Relaxed structures from a DFT study of N at the coincidence interface of Mo(110) with Ti-terminated TiN(111)

They can include metastable forms and reference structures, such as a clean host or a free molecule. Learned potentials proposed many of the starting structures, and made any amorphous part.

A periodic cell (Mo84N40Ti52), relaxed in r2SCAN with the first 40 atoms held:
176
Lattice="7.2762 2.5725 0 -1.819 12.8626 0 1.4082 1.3979 23.1221" pbc="T T T"
N 3.259 3.461 18.85
N 6.189 3.461 18.849
N 0.016 13.747 18.849
N 1.681 6.017 18.855
N 4.643 6.024 18.851
N 7.595 6.029 18.851
N 3.031 8.578 18.867
N 5.992 8.583 18.862
N 7.358 11.148 18.868
N 1.496 11.155 18.86
N 4.421 11.15 18.865
N 2.935 13.741 18.851
N 5.852 13.734 18.855
Ti 1.846 2.611 20.042
Ti 4.768 2.605 20.049
Ti 3.209 5.189 20.025
Ti 6.176 5.189 20.032
Ti 1.546 7.737 20.031
Ti 4.521 7.745 20.024
Ti 7.502 7.755 20.022
Ti 2.92 10.304 20.05
Ti 5.861 10.306 20.041
Ti -0.001 10.304 20.053
Ti 1.472 12.885 20.053
Ti 4.369 12.88 20.054
Ti 5.852 15.462 20.052
Mo 3.229 3.897 22.427
Mo 5.931 3.897 22.409
Mo 2.426 6.517 22.389
Mo 5.132 6.501 22.402
Mo 7.82 6.482 22.423
Mo 1.534 9.121 22.399
Mo 4.26 9.118 22.399
Mo 6.982 9.105 22.392
Mo 0.562 11.66 22.371
Mo 3.323 11.675 22.378
Mo 6.073 11.687 22.39
Mo -0.437 14.193 22.389
Mo 2.311 14.204 22.375
Mo 5.072 14.217 22.37
Mo 0.995 1.261 1.493
Mo 0.1 3.841 1.518
Mo 2.819 3.839 1.511
Mo 5.542 3.837 1.499
Mo -0.789 6.415 1.489
Mo 1.937 6.415 1.503
Mo 4.658 6.414 1.515
Mo 1.02 8.992 1.47
Mo 3.755 8.99 1.476
Mo 0.088 11.56 1.464
Mo 2.822 11.564 1.464
Mo 5.559 11.566 1.464
Mo 1.904 14.125 1.48
Mo 4.634 14.127 1.471
Mo 1.95 2.564 3.716
Mo 4.675 2.565 3.712
Mo 1.046 5.139 3.714
Mo 3.775 5.137 3.717
Mo 6.503 5.136 3.72
Mo 0.137 7.713 3.7
Mo 2.866 7.713 3.706
Mo 5.593 7.712 3.71
Mo -0.776 10.285 3.691
Mo 1.956 10.286 3.688
Mo 4.686 10.286 3.695
Mo 1.034 12.856 3.702
Mo 3.768 12.857 3.694
Mo 5.581 15.429 3.704
Mo 0.169 3.866 5.949
Mo 1.996 6.437 5.937
Mo 4.723 6.436 5.942
Mo 1.085 9.015 5.913
Mo 3.818 9.011 5.918
Mo 6.54 9.008 5.93
Mo 0.172 11.595 5.921
Mo 2.905 11.593 5.926
Mo 5.629 11.591 5.926
Mo 1.99 14.162 5.942
Mo 4.721 14.162 5.938
Mo 1.077 1.296 5.95
Mo 2.896 3.867 5.952
Mo 5.623 3.867 5.95
Mo 0.216 7.741 8.115
Mo 2.944 7.735 8.129
Mo -0.681 10.318 8.139
Mo 2.06 10.338 8.096
Mo 4.778 10.311 8.147
Mo 3.844 12.902 8.149
Mo 2.014 2.58 8.181
Mo 4.746 2.586 8.182
Mo 1.096 5.159 8.164
Mo 3.836 5.152 8.171
Mo 6.561 5.154 8.184
Mo 5.66 7.736 8.159
Mo 1.116 12.892 8.163
Mo 5.657 15.454 8.172
Mo 1.228 9.066 10.263
Mo 5.651 11.69 10.32
Mo 1.135 1.295 10.406
Mo 2.909 3.838 10.399
Mo 5.657 3.854 10.403
Mo 2.083 6.364 10.364
Mo 4.749 6.42 10.383
Mo 7.442 6.414 10.383
Mo 3.886 9.033 10.382
Mo 6.666 9.086 10.43
Mo 0.299 11.645 10.35
Mo 2.999 11.628 10.351
Mo 2.077 14.174 10.4
Mo 4.825 14.189 10.389
N -0.118 8.395 11.574
Ti 1.814 2.608 12.727
Ti 4.71 2.607 12.725
Ti 3.246 5.194 12.737
Ti 6.177 5.182 12.73
Ti 1.542 7.724 12.73
Ti -0.054 10.251 12.701
Ti 1.405 12.877 12.726
Ti 4.297 12.886 12.744
Ti 5.791 15.454 12.727
Ti 0.285 5.151 12.762
Ti 4.584 7.753 12.769
Ti 2.933 10.292 12.764
Ti 5.876 10.285 12.868
N 3.245 1.742 13.923
N 1.754 4.333 13.916
N 4.683 4.331 13.915
N 7.605 4.32 13.92
N 3.11 6.903 13.916
N 6.076 6.901 13.922
N 1.503 9.444 13.922
N -0.017 12.011 13.922
N 2.902 12.016 13.937
N 5.832 12.025 13.949
N 4.341 14.602 13.93
N 0.148 6.881 13.963
N 4.44 9.438 13.978
Ti 3.208 3.465 15.126
Ti 6.134 3.459 15.126
Ti 1.678 6.031 15.144
Ti 4.615 6.038 15.13
Ti 7.552 6.036 15.132
Ti 3.034 8.593 15.145
Ti 1.467 11.175 15.122
Ti -0.038 13.745 15.123
Ti 2.884 13.741 15.124
Ti 5.817 13.74 15.127
Ti 0.093 8.599 15.169
Ti 5.982 8.59 15.171
Ti 4.399 11.166 15.158
N 1.781 2.597 16.383
N 4.709 2.597 16.386
N 3.179 5.167 16.385
N 6.122 5.168 16.384
N 1.594 7.733 16.402
N 4.547 7.733 16.399
N 7.509 7.737 16.39
N 0.042 10.311 16.4
N 2.972 10.306 16.403
N 5.922 10.309 16.411
N 1.462 12.884 16.393
N 4.388 12.885 16.399
N 5.815 15.459 16.387
Ti 1.739 4.309 17.648
Ti 3.11 6.873 17.642
Ti 6.067 6.873 17.648
Ti 0.039 12.018 17.649
Ti 4.685 4.313 17.651
Ti 7.627 4.312 17.654
Ti 1.549 9.438 17.652
Ti 4.49 9.437 17.655
Ti 7.436 9.437 17.654
Ti 2.964 12.016 17.652
Ti 5.892 12.013 17.657
Ti 1.463 14.602 17.655
Ti 4.391 14.598 17.653

A slab (Mo84N40Ti52, net moment 5.8 μB), relaxed in r2SCAN with the first 40 atoms held:
176
Lattice="7.2762 2.5725 0 -1.819 12.8626 0 0 0 33.65" pbc="T T F"
N 1.835 0.884 12.577
N 0.319 3.456 12.578
N 3.259 3.461 12.578
N 6.189 3.461 12.577
N 1.681 6.017 12.583
N 4.643 6.024 12.578
N 0.082 8.575 12.595
N 3.031 8.578 12.595
N 5.992 8.583 12.59
N -1.424 11.161 12.583
N 1.496 11.155 12.588
N 4.421 11.15 12.592
N 2.935 13.741 12.579
Ti 1.846 2.611 13.77
Ti 4.768 2.605 13.777
Ti 0.226 5.182 13.75
Ti 3.209 5.189 13.752
Ti 6.176 5.189 13.76
Ti 1.546 7.737 13.759
Ti 4.521 7.745 13.751
Ti -0.001 10.304 13.781
Ti 2.92 10.304 13.777
Ti 5.861 10.306 13.769
Ti -1.424 12.889 13.78
Ti 1.472 12.885 13.781
Ti 4.369 12.88 13.781
Mo 1.382 1.33 16.116
Mo 5.931 3.897 16.137
Mo -0.294 6.532 16.12
Mo 2.426 6.517 16.117
Mo 5.132 6.501 16.129
Mo -1.203 9.114 16.118
Mo 1.534 9.121 16.127
Mo 4.26 9.118 16.127
Mo 0.562 11.66 16.099
Mo 3.323 11.675 16.106
Mo 2.311 14.204 16.103
Mo 5.072 14.217 16.098
Mo 0.544 3.909 16.151
Mo 3.229 3.897 16.155
N -1.374 11.184 5.368
Ti 0.03 10.367 6.4
Ti -1.424 12.809 6.401
Ti 4.502 12.931 6.406
Ti 1.789 2.588 6.509
Ti 4.717 2.613 6.527
Ti 0.247 5.177 6.503
Ti 3.192 5.178 6.499
Ti 6.138 5.16 6.51
Ti 4.593 7.748 6.497
Ti 1.63 7.763 6.51
Ti 3.033 10.342 6.519
Ti 5.983 10.301 6.525
Ti 1.537 12.906 6.531
N 3.276 1.744 7.65
N 0.343 1.752 7.631
N 1.74 4.317 7.633
N 4.681 4.319 7.642
N 0.196 6.887 7.644
N 3.135 6.89 7.63
N 6.077 6.887 7.636
N 1.598 9.456 7.629
N 4.526 9.46 7.639
N 0.056 12.032 7.64
N 2.983 12.028 7.639
N 5.929 12.033 7.634
N 4.398 14.605 7.636
Ti 1.816 0.896 8.854
Ti 0.289 3.471 8.857
Ti 3.226 3.457 8.857
Ti 6.176 3.467 8.855
Ti 1.682 6.033 8.853
Ti 4.625 6.027 8.851
Ti 0.147 8.601 8.858
Ti 3.087 8.593 8.858
Ti 6.016 8.601 8.858
Ti 1.531 11.147 8.859
Ti -1.402 11.17 8.854
Ti 4.458 11.174 8.857
Ti 2.941 13.732 8.865
N 1.788 2.599 10.116
N 4.727 2.599 10.115
N 0.242 5.169 10.117
N 3.186 5.171 10.115
N 6.128 5.17 10.113
N 1.625 7.738 10.118
N 4.572 7.738 10.118
N 0.078 10.309 10.123
N 3.017 10.31 10.12
N 5.957 10.313 10.118
N -1.441 12.889 10.118
N 1.488 12.884 10.116
N 4.421 12.884 10.123
Ti 0.354 1.74 11.384
Ti 3.29 1.742 11.387
Ti 1.745 4.31 11.38
Ti 4.691 4.311 11.383
Ti 0.168 6.867 11.376
Ti 3.117 6.874 11.376
Ti 6.069 6.878 11.375
Ti 1.561 9.441 11.378
Ti 4.5 9.441 11.378
Ti 0.051 12.023 11.377
Ti 2.978 12.021 11.381
Ti 5.906 12.016 11.374
Ti 4.4 14.6 11.38
Mo 2.363 2.642 18.342
Mo 5.093 2.642 18.331
Mo 0.579 7.798 18.343
Mo -0.345 10.375 18.319
Mo 2.391 10.375 18.323
Mo 5.125 10.373 18.331
Mo -1.271 12.936 18.322
Mo 1.462 12.941 18.317
Mo 4.196 12.945 18.316
Mo -0.367 2.646 18.351
Mo 1.466 5.225 18.371
Mo 4.185 5.223 18.363
Mo 3.305 7.798 18.357
Mo 6.024 7.798 18.369
Mo 1.464 1.361 20.56
Mo 0.562 3.934 20.572
Mo 3.288 3.933 20.569
Mo 6.013 3.933 20.565
Mo -0.351 6.515 20.569
Mo 2.379 6.513 20.572
Mo 5.109 6.509 20.573
Mo -1.255 9.086 20.556
Mo 1.472 9.087 20.561
Mo 4.198 9.088 20.565
Mo 0.562 11.655 20.552
Mo 3.292 11.656 20.553
Mo 2.375 14.225 20.556
Mo 5.106 14.226 20.553
Mo -0.348 2.652 22.802
Mo 2.381 2.652 22.799
Mo 5.11 2.651 22.796
Mo 1.471 5.226 22.801
Mo 4.2 5.226 22.802
Mo 0.561 7.799 22.798
Mo 3.29 7.799 22.799
Mo 6.019 7.799 22.8
Mo -0.349 10.37 22.791
Mo 2.379 10.371 22.793
Mo 5.108 10.372 22.796
Mo -1.257 12.941 22.794
Mo 1.47 12.941 22.792
Mo 4.198 12.942 22.791
Mo 1.472 1.365 25.036
Mo 0.563 3.938 25.041
Mo 3.292 3.937 25.039
Mo 6.021 3.937 25.038
Mo -0.35 6.514 25.04
Mo 2.38 6.513 25.041
Mo 5.109 6.512 25.041
Mo -1.259 9.087 25.035
Mo 1.469 9.087 25.036
Mo 4.197 9.087 25.038
Mo 0.561 11.658 25.032
Mo 3.289 11.659 25.033
Mo 2.381 14.228 25.034
Mo 5.11 14.229 25.033
Mo -0.344 2.654 27.163
Mo 2.385 2.653 27.163
Mo 5.113 2.653 27.162
Mo 1.473 5.227 27.163
Mo 4.203 5.227 27.163
Mo 0.559 7.8 27.162
Mo 3.288 7.8 27.163
Mo 6.018 7.8 27.163
Mo -0.351 10.372 27.161
Mo 2.377 10.372 27.161
Mo 5.106 10.373 27.162
Mo -1.255 12.943 27.161
Mo 1.472 12.943 27.161
Mo 4.198 12.943 27.161

A slab (Mo84N40Ti52, net moment 7.5 μB), relaxed in r2SCAN with the first 40 atoms held:
176
Lattice="7.2762 2.5725 0 -1.819 12.8626 0 0 0 33.65" pbc="T T F"
N 1.835 0.884 12.577
N 0.319 3.456 12.578
N 3.259 3.461 12.578
N 6.189 3.461 12.577
N 1.681 6.017 12.583
N 4.643 6.024 12.578
N 0.082 8.575 12.595
N 3.031 8.578 12.595
N 5.992 8.583 12.59
N -1.424 11.161 12.583
N 1.496 11.155 12.588
N 4.421 11.15 12.592
N 2.935 13.741 12.579
Ti 1.846 2.611 13.77
Ti 4.768 2.605 13.777
Ti 0.226 5.182 13.75
Ti 3.209 5.189 13.752
Ti 6.176 5.189 13.76
Ti 1.546 7.737 13.759
Ti 4.521 7.745 13.751
Ti -0.001 10.304 13.781
Ti 2.92 10.304 13.777
Ti 5.861 10.306 13.769
Ti -1.424 12.889 13.78
Ti 1.472 12.885 13.781
Ti 4.369 12.88 13.781
Mo 1.382 1.33 16.116
Mo 5.931 3.897 16.137
Mo -0.294 6.532 16.12
Mo 2.426 6.517 16.117
Mo 5.132 6.501 16.129
Mo -1.203 9.114 16.118
Mo 1.534 9.121 16.127
Mo 4.26 9.118 16.127
Mo 0.562 11.66 16.099
Mo 3.323 11.675 16.106
Mo 2.311 14.204 16.103
Mo 5.072 14.217 16.098
Mo 0.544 3.909 16.151
Mo 3.229 3.897 16.155
N 5.893 12.021 5.333
Ti 0.023 10.275 6.426
Ti 5.978 10.418 6.415
Ti 4.522 12.843 6.415
Ti 1.794 2.609 6.498
Ti 4.742 2.603 6.503
Ti 0.254 5.185 6.503
Ti 3.194 5.176 6.495
Ti 6.134 5.182 6.499
Ti 1.638 7.737 6.517
Ti 4.589 7.759 6.5
Ti 3.021 10.314 6.525
Ti -1.439 12.898 6.519
Ti 1.505 12.883 6.505
N 0.342 1.748 7.634
N 3.284 1.738 7.627
N 1.743 4.319 7.633
N 4.682 4.318 7.632
N 0.196 6.89 7.64
N 3.139 6.89 7.628
N 6.077 6.899 7.63
N 1.584 9.451 7.631
N 4.524 9.466 7.626
N 0.047 12.033 7.632
N 2.986 12.022 7.631
N 4.398 14.606 7.641
N 5.928 12.031 7.788
Ti 0.29 3.466 8.849
Ti 3.232 3.452 8.849
Ti 4.627 6.033 8.848
Ti 6.01 8.622 8.834
Ti 1.509 11.155 8.836
Ti 2.951 13.729 8.835
Ti 1.828 0.892 8.852
Ti 6.167 3.47 8.856
Ti 1.695 6.024 8.856
Ti 0.154 8.584 8.871
Ti 3.074 8.588 8.854
Ti -1.405 11.196 8.867
Ti 4.447 11.156 8.866
N 1.79 2.602 10.115
N 4.724 2.597 10.112
N 0.24 5.17 10.111
N 3.189 5.167 10.114
N 6.128 5.174 10.114
N 1.628 7.733 10.126
N 4.574 7.741 10.114
N 0.079 10.312 10.131
N 3.01 10.307 10.124
N 5.955 10.306 10.126
N -1.44 12.893 10.121
N 1.491 12.885 10.114
N 4.417 12.886 10.125
Ti 0.355 1.74 11.384
Ti 3.29 1.743 11.384
Ti 1.746 4.308 11.381
Ti 4.689 4.316 11.383
Ti 0.167 6.864 11.377
Ti 3.115 6.875 11.375
Ti 6.071 6.877 11.373
Ti 1.565 9.444 11.382
Ti 4.503 9.436 11.381
Ti 0.053 12.023 11.384
Ti 2.975 12.023 11.381
Ti 5.905 12.016 11.374
Ti 4.395 14.6 11.385
Mo 2.362 2.641 18.341
Mo 5.093 2.642 18.331
Mo 0.579 7.797 18.343
Mo -0.346 10.374 18.319
Mo 2.39 10.374 18.323
Mo 5.124 10.372 18.331
Mo -1.271 12.936 18.322
Mo 1.461 12.94 18.317
Mo 4.195 12.945 18.316
Mo -0.367 2.645 18.352
Mo 1.465 5.224 18.371
Mo 4.184 5.222 18.363
Mo 3.304 7.797 18.357
Mo 6.024 7.797 18.369
Mo 1.463 1.36 20.56
Mo 0.561 3.932 20.572
Mo 3.287 3.931 20.569
Mo 6.013 3.931 20.565
Mo -0.351 6.514 20.569
Mo 2.378 6.511 20.572
Mo 5.109 6.508 20.573
Mo -1.256 9.084 20.556
Mo 1.471 9.086 20.561
Mo 4.197 9.087 20.565
Mo 0.561 11.653 20.552
Mo 3.292 11.655 20.553
Mo 2.374 14.224 20.556
Mo 5.105 14.225 20.553
Mo 2.38 2.65 22.799
Mo 5.109 2.649 22.796
Mo -0.349 2.65 22.802
Mo 1.47 5.224 22.801
Mo 4.198 5.224 22.802
Mo 0.56 7.797 22.798
Mo 3.289 7.797 22.799
Mo 6.017 7.797 22.8
Mo -0.351 10.368 22.791
Mo 2.378 10.369 22.793
Mo 5.107 10.37 22.796
Mo -1.258 12.939 22.794
Mo 1.469 12.939 22.792
Mo 4.197 12.94 22.791
Mo 1.471 1.363 25.035
Mo 0.561 3.936 25.041
Mo 3.291 3.935 25.039
Mo 6.019 3.935 25.038
Mo -0.351 6.511 25.04
Mo 2.378 6.51 25.041
Mo 5.108 6.509 25.041
Mo -1.261 9.084 25.035
Mo 1.467 9.085 25.036
Mo 4.196 9.085 25.038
Mo 0.56 11.655 25.032
Mo 3.288 11.656 25.033
Mo 2.38 14.226 25.034
Mo 5.108 14.227 25.033
Mo -0.345 2.651 27.163
Mo 2.383 2.65 27.163
Mo 5.111 2.65 27.162
Mo 1.471 5.225 27.163
Mo 4.201 5.224 27.163
Mo 0.557 7.797 27.162
Mo 3.287 7.797 27.162
Mo 6.017 7.797 27.163
Mo -0.352 10.369 27.161
Mo 2.376 10.37 27.161
Mo 5.104 10.37 27.162
Mo -1.257 12.94 27.161
Mo 1.47 12.941 27.161
Mo 4.197 12.941 27.161

A slab (Mo84N40Ti52, net moment 8.1 μB), relaxed in r2SCAN with the first 40 atoms held:
176
Lattice="7.2762 2.5725 0 -1.819 12.8626 0 0 0 33.65" pbc="T T F"
N 1.835 0.884 12.577
N 0.319 3.456 12.578
N 3.259 3.461 12.578
N 6.189 3.461 12.577
N 1.681 6.017 12.583
N 4.643 6.024 12.578
N 0.082 8.575 12.595
N 3.031 8.578 12.595
N 5.992 8.583 12.59
N -1.424 11.161 12.583
N 1.496 11.155 12.588
N 4.421 11.15 12.592
N 2.935 13.741 12.579
Ti 1.846 2.611 13.77
Ti 4.768 2.605 13.777
Ti 0.226 5.182 13.75
Ti 3.209 5.189 13.752
Ti 6.176 5.189 13.76
Ti 1.546 7.737 13.759
Ti 4.521 7.745 13.751
Ti -0.001 10.304 13.781
Ti 2.92 10.304 13.777
Ti 5.861 10.306 13.769
Ti -1.424 12.889 13.78
Ti 1.472 12.885 13.781
Ti 4.369 12.88 13.781
Mo 1.382 1.33 16.116
Mo 5.931 3.897 16.137
Mo -0.294 6.532 16.12
Mo 2.426 6.517 16.117
Mo 5.132 6.501 16.129
Mo -1.203 9.114 16.118
Mo 1.534 9.121 16.127
Mo 4.26 9.118 16.127
Mo 0.562 11.66 16.099
Mo 3.323 11.675 16.106
Mo 2.311 14.204 16.103
Mo 5.072 14.217 16.098
Mo 0.544 3.909 16.151
Mo 3.229 3.897 16.155
Ti 1.795 2.604 6.5
Ti 4.732 2.603 6.501
Ti 0.252 5.179 6.499
Ti 3.192 5.178 6.499
Ti 6.132 5.177 6.5
Ti 1.647 7.751 6.5
Ti 4.588 7.751 6.499
Ti 0.105 10.322 6.502
Ti 3.043 10.323 6.502
Ti 5.983 10.323 6.502
Ti -1.427 12.893 6.501
Ti 1.509 12.894 6.502
Ti 4.445 12.894 6.502
N 0.342 1.745 7.635
N 3.278 1.745 7.637
N 1.742 4.319 7.634
N 4.68 4.318 7.634
N 0.196 6.888 7.636
N 3.137 6.89 7.635
N 6.078 6.891 7.634
N 1.591 9.459 7.639
N 4.531 9.46 7.637
N 0.055 12.032 7.64
N 2.991 12.032 7.64
N 5.929 12.031 7.64
N 4.395 14.606 7.638
Ti 1.824 0.884 8.855
Ti 0.289 3.459 8.851
Ti 3.228 3.459 8.852
Ti 6.165 3.458 8.854
Ti 1.683 6.029 8.852
Ti 4.625 6.031 8.851
Ti 0.136 8.598 8.857
Ti 3.076 8.599 8.855
Ti 6.017 8.601 8.854
Ti -1.401 11.171 8.857
Ti 1.536 11.17 8.857
Ti 4.473 11.169 8.858
Ti 2.94 13.745 8.856
N 1.789 2.6 10.114
N 4.723 2.6 10.116
N 0.242 5.168 10.114
N 3.186 5.169 10.113
N 6.127 5.171 10.112
N 1.625 7.738 10.118
N 4.571 7.739 10.115
N 0.08 10.311 10.122
N 3.017 10.31 10.122
N 5.958 10.31 10.121
N -1.441 12.889 10.118
N 1.49 12.887 10.12
N 4.422 12.885 10.121
Ti 0.354 1.742 11.386
Ti 3.289 1.742 11.387
Ti 1.744 4.309 11.38
Ti 4.69 4.314 11.383
Ti 0.168 6.868 11.377
Ti 3.118 6.873 11.375
Ti 6.07 6.878 11.377
Ti 1.562 9.44 11.38
Ti 4.5 9.439 11.379
Ti 0.05 12.024 11.384
Ti 2.976 12.02 11.382
Ti 5.905 12.016 11.382
Ti 4.4 14.601 11.384
Mo 2.363 2.638 18.34
Mo 5.092 2.638 18.331
Mo 0.577 7.795 18.34
Mo -0.347 10.373 18.32
Mo 2.387 10.372 18.321
Mo 5.123 10.371 18.332
Mo -1.271 12.932 18.32
Mo 1.461 12.937 18.319
Mo 4.194 12.942 18.316
Mo -0.369 2.64 18.352
Mo 1.464 5.221 18.373
Mo 4.183 5.22 18.358
Mo 3.303 7.796 18.359
Mo 6.023 7.794 18.364
Mo 1.461 1.353 20.561
Mo 0.559 3.928 20.565
Mo 3.287 3.924 20.57
Mo 6.011 3.929 20.56
Mo -0.354 6.511 20.57
Mo 2.376 6.507 20.567
Mo 5.107 6.504 20.57
Mo -1.258 9.079 20.557
Mo 1.468 9.084 20.563
Mo 4.192 9.08 20.559
Mo 0.558 11.649 20.555
Mo 3.289 11.648 20.56
Mo 2.37 14.218 20.557
Mo 5.102 14.22 20.556
Mo -0.354 2.639 22.799
Mo 2.37 2.646 22.791
Mo 5.104 2.634 22.801
Mo 1.466 5.218 22.798
Mo 4.193 5.216 22.794
Mo 0.562 7.79 22.79
Mo 3.288 7.794 22.797
Mo 6.015 7.79 22.793
Mo -0.357 10.362 22.791
Mo 2.376 10.366 22.798
Mo 5.109 10.368 22.801
Mo -1.261 12.93 22.796
Mo 1.466 12.936 22.793
Mo 4.192 12.937 22.785
Mo 1.467 1.355 25.048
Mo 0.554 3.931 25.033
Mo 3.281 3.927 25.033
Mo 6.01 3.93 25.028
Mo -0.351 6.506 25.033
Mo 2.38 6.501 25.032
Mo 5.103 6.503 25.033
Mo -1.277 9.064 25.006
Mo 1.46 9.079 25.048
Mo 4.192 9.075 25.03
Mo 0.553 11.648 25.037
Mo 2.373 14.237 25.007
Mo 3.283 11.662 25.054
Mo 5.103 14.209 25.052
Mo 0.56 7.797 27.136
Mo 4.192 12.934 27.148
Mo -0.369 2.642 27.172
Mo 2.365 2.643 27.168
Mo 5.069 2.641 27.165
Mo 1.463 5.208 27.161
Mo 4.188 5.212 27.159
Mo 3.297 7.777 27.173
Mo 6.017 7.797 27.157
Mo 2.457 10.305 27.223
Mo -0.317 10.382 27.246
Mo 5.123 10.37 27.166
Mo 1.441 12.911 27.248
Mo -1.358 13.004 27.163
N 1.006 11.336 28.311

A slab (Mo84N40Ti52, net moment 8.1 μB), relaxed in r2SCAN with the first 40 atoms held:
176
Lattice="7.2762 2.5725 0 -1.819 12.8626 0 0 0 33.65" pbc="T T F"
N 1.835 0.884 12.577
N 0.319 3.456 12.578
N 3.259 3.461 12.578
N 6.189 3.461 12.577
N 1.681 6.017 12.583
N 4.643 6.024 12.578
N 0.082 8.575 12.595
N 3.031 8.578 12.595
N 5.992 8.583 12.59
N -1.424 11.161 12.583
N 1.496 11.155 12.588
N 4.421 11.15 12.592
N 2.935 13.741 12.579
Ti 1.846 2.611 13.77
Ti 4.768 2.605 13.777
Ti 0.226 5.182 13.75
Ti 3.209 5.189 13.752
Ti 6.176 5.189 13.76
Ti 1.546 7.737 13.759
Ti 4.521 7.745 13.751
Ti -0.001 10.304 13.781
Ti 2.92 10.304 13.777
Ti 5.861 10.306 13.769
Ti -1.424 12.889 13.78
Ti 1.472 12.885 13.781
Ti 4.369 12.88 13.781
Mo 1.382 1.33 16.116
Mo 5.931 3.897 16.137
Mo -0.294 6.532 16.12
Mo 2.426 6.517 16.117
Mo 5.132 6.501 16.129
Mo -1.203 9.114 16.118
Mo 1.534 9.121 16.127
Mo 4.26 9.118 16.127
Mo 0.562 11.66 16.099
Mo 3.323 11.675 16.106
Mo 2.311 14.204 16.103
Mo 5.072 14.217 16.098
Mo 0.544 3.909 16.151
Mo 3.229 3.897 16.155
Ti 1.795 2.604 6.5
Ti 4.732 2.603 6.501
Ti 0.252 5.179 6.499
Ti 3.193 5.178 6.499
Ti 6.132 5.177 6.5
Ti 1.647 7.751 6.5
Ti 4.588 7.751 6.5
Ti 0.105 10.322 6.502
Ti 3.043 10.323 6.502
Ti 5.983 10.323 6.502
Ti -1.427 12.893 6.501
Ti 1.509 12.894 6.502
Ti 4.445 12.894 6.502
N 0.342 1.745 7.635
N 3.278 1.745 7.637
N 1.742 4.319 7.634
N 4.68 4.318 7.634
N 0.196 6.888 7.636
N 3.137 6.89 7.635
N 6.078 6.891 7.634
N 1.591 9.459 7.639
N 4.531 9.46 7.637
N 0.055 12.032 7.64
N 2.991 12.032 7.64
N 5.929 12.031 7.64
N 4.395 14.606 7.638
Ti 1.824 0.884 8.855
Ti 0.289 3.459 8.851
Ti 3.228 3.459 8.852
Ti 6.165 3.458 8.854
Ti 1.683 6.03 8.852
Ti 4.625 6.031 8.851
Ti 0.136 8.598 8.857
Ti 3.076 8.599 8.855
Ti 6.017 8.601 8.854
Ti -1.401 11.171 8.857
Ti 1.536 11.17 8.857
Ti 4.473 11.169 8.858
Ti 2.94 13.745 8.856
N 1.789 2.6 10.114
N 4.723 2.6 10.116
N 0.242 5.168 10.114
N 3.186 5.169 10.113
N 6.127 5.171 10.113
N 1.625 7.738 10.118
N 4.571 7.739 10.115
N 0.08 10.311 10.122
N 3.017 10.31 10.122
N 5.958 10.31 10.121
N -1.441 12.889 10.118
N 1.49 12.887 10.12
N 4.422 12.885 10.121
Ti 0.354 1.742 11.386
Ti 3.289 1.742 11.387
Ti 1.744 4.31 11.38
Ti 4.69 4.314 11.383
Ti 0.168 6.868 11.377
Ti 3.118 6.873 11.375
Ti 6.07 6.878 11.377
Ti 1.562 9.44 11.38
Ti 4.5 9.439 11.379
Ti 0.05 12.024 11.384
Ti 2.977 12.02 11.382
Ti 5.905 12.016 11.382
Ti 4.4 14.601 11.384
Mo 2.363 2.64 18.339
Mo 5.093 2.64 18.332
Mo 0.577 7.797 18.341
Mo -0.347 10.374 18.32
Mo 2.389 10.374 18.321
Mo 5.124 10.372 18.331
Mo -1.269 12.934 18.32
Mo 1.462 12.939 18.318
Mo 4.195 12.944 18.316
Mo -0.366 2.642 18.353
Mo 1.465 5.224 18.373
Mo 4.183 5.221 18.358
Mo 3.304 7.798 18.358
Mo 6.024 7.795 18.364
Mo 1.463 1.355 20.563
Mo 0.56 3.93 20.567
Mo 3.288 3.927 20.57
Mo 6.013 3.931 20.559
Mo -0.354 6.514 20.57
Mo 2.377 6.509 20.565
Mo 5.108 6.505 20.57
Mo -1.255 9.083 20.557
Mo 1.47 9.086 20.561
Mo 4.195 9.082 20.56
Mo 0.561 11.651 20.555
Mo 3.292 11.653 20.557
Mo 2.373 14.221 20.557
Mo 5.105 14.224 20.56
Mo -0.353 2.644 22.799
Mo 2.374 2.648 22.791
Mo 5.103 2.641 22.801
Mo 1.47 5.221 22.798
Mo 4.197 5.221 22.795
Mo 0.565 7.792 22.791
Mo 3.289 7.799 22.797
Mo 6.018 7.795 22.792
Mo -0.351 10.363 22.791
Mo 2.377 10.369 22.796
Mo 5.108 10.376 22.801
Mo -1.261 12.933 22.799
Mo 1.471 12.937 22.793
Mo 4.198 12.935 22.785
Mo 1.474 1.357 25.047
Mo 0.555 3.934 25.032
Mo 3.286 3.929 25.033
Mo 6.019 3.933 25.03
Mo -0.347 6.508 25.034
Mo 2.38 6.504 25.033
Mo 5.107 6.504 25.033
Mo -1.26 9.061 25.007
Mo 1.466 9.081 25.049
Mo 4.199 9.078 25.029
Mo 0.562 11.652 25.036
Mo 2.391 14.236 25.005
Mo 3.287 11.663 25.053
Mo 5.108 14.21 25.053
Mo 2.374 2.639 27.137
Mo 4.196 12.936 27.148
Mo 5.087 2.638 27.166
Mo -0.362 2.658 27.173
Mo 1.473 5.228 27.161
Mo 4.196 5.212 27.157
Mo 0.567 7.793 27.167
Mo 3.303 7.794 27.171
Mo 6.025 7.795 27.16
Mo 2.469 10.296 27.165
Mo -0.331 10.386 27.247
Mo 5.138 10.367 27.164
Mo 1.431 12.917 27.245
Mo -1.342 12.992 27.226
N 0.112 11.96 28.311
